Relaxed crystal structures

Ag2CoCl4 (I-42m), relaxed in r2SCAN+U:
{"group": "I-42m", "cell": {"a": 6.165, "c": 10.074}, "sites": [["Ag", "4d", 0, 0.5, 0.25], ["Co", "2a", 0, 0, 0], ["Cl", "8i", 0.2272, 0.2272, 0.1128]]}

CsCoCl4 (I41/a), relaxed in r2SCAN+U:
{"group": "I4_1/a", "origin": 2, "cell": {"a": 6.825, "c": 17.619}, "sites": [["Cs", "4b", 0, 0.25, 0.625], ["Co", "4a", 0, 0.25, 0.125], ["Cl", "16f", 0.0826, 0.0073, 0.1988]]}

AgCoCl4 (P2/m), relaxed in r2SCAN+U:
{"group": "P2/m", "cell": {"a": 6.757, "b": 3.554, "c": 5.978, "beta": 96.33}, "sites": [["Co", "1a", 0, 0, 0], ["Ag", "1e", 0.5, 0.5, 0], ["Cl", "2n", 0.1495, 0.5, 0.2359], ["Cl", "2m", 0.6922, 0, 0.2209]]}

Ag3Co2Cl10 (R-3), relaxed in r2SCAN+U:
{"group": "R-3", "cell": {"a": 7.568, "c": 27.203}, "sites": [["Ag", "9e", 0.5, 0, 0], ["Co", "6c", 0, 0, 0.0838], ["Cl", "6c", 0, 0, 0.1629], ["Cl", "6c", 0, 0, 0.3796], ["Cl", "18f", 0.3305, 0.1278, 0.0575]]}

CoPdCl4 (P2/m), relaxed in r2SCAN+U:
{"group": "P2/m", "cell": {"a": 6.307, "b": 3.624, "c": 5.966, "beta": 89.77}, "sites": [["Co", "1a", 0, 0, 0], ["Pd", "1e", 0.5, 0.5, 0], ["Cl", "2n", 0.1594, 0.5, 0.2241], ["Cl", "2m", 0.6743, 0, 0.2286]]}

CoPd2Cl6 (C2/m), relaxed in r2SCAN+U:
{"group": "C2/m", "cell": {"a": 19, "b": 3.644, "c": 5.942, "beta": 89.84}, "sites": [["Co", "2a", 0, 0, 0], ["Pd", "4i", 0.3342, 0, -0.0004], ["Cl", "4i", 0.5527, 0, 0.2248], ["Cl", "4i", 0.2224, 0, 0.2324], ["Cl", "4i", 0.8918, 0, 0.2285]]}

AgCoPdCl6 (Cm), relaxed in r2SCAN+U:
{"group": "Cm", "cell": {"a": 19.685, "b": 3.661, "c": 6.043, "beta": 90.93}, "sites": [["Ag", "2a", 0, 0, 0], ["Pd", "2a", 0.6825, 0, -0.029], ["Co", "2a", 0.3453, 0, 0.0119], ["Cl", "2a", 0.5837, 0, 0.1755], ["Cl", "2a", 0.1361, 0, 0.7397], ["Cl", "2a", 0.2322, 0, 0.2045], ["Cl", "2a", 0.7842, 0, 0.7743], ["Cl", "2a", 0.8822, 0, 0.2393], ["Cl", "2a", 0.4345, 0, 0.7623]]}

Ag2CoCl6 (P-1), relaxed in r2SCAN+U:
{"group": "P-1", "cell": {"a": 7.726, "b": 9.73, "c": 5.955, "alpha": 92.39, "beta": 88.87, "gamma": 77.31}, "sites": [["Ag", "1a", 0, 0, 0], ["Ag", "1d", 0.5, 0, 0], ["Ag", "2i", 0.1838, 0.3368, -0.0055], ["Co", "2i", 0.6782, 0.3344, -0.0189], ["Cl", "2i", 0.7356, 0.8787, 0.2454], ["Cl", "2i", 0.2301, 0.8826, 0.2491], ["Cl", "2i", 0.9548, 0.2376, 0.2077], ["Cl", "2i", 0.5052, 0.2195, 0.2258], ["Cl", "2i", 0.1388, 0.5481, 0.2447], ["Cl", "2i", 0.5973, 0.5568, 0.22]]}
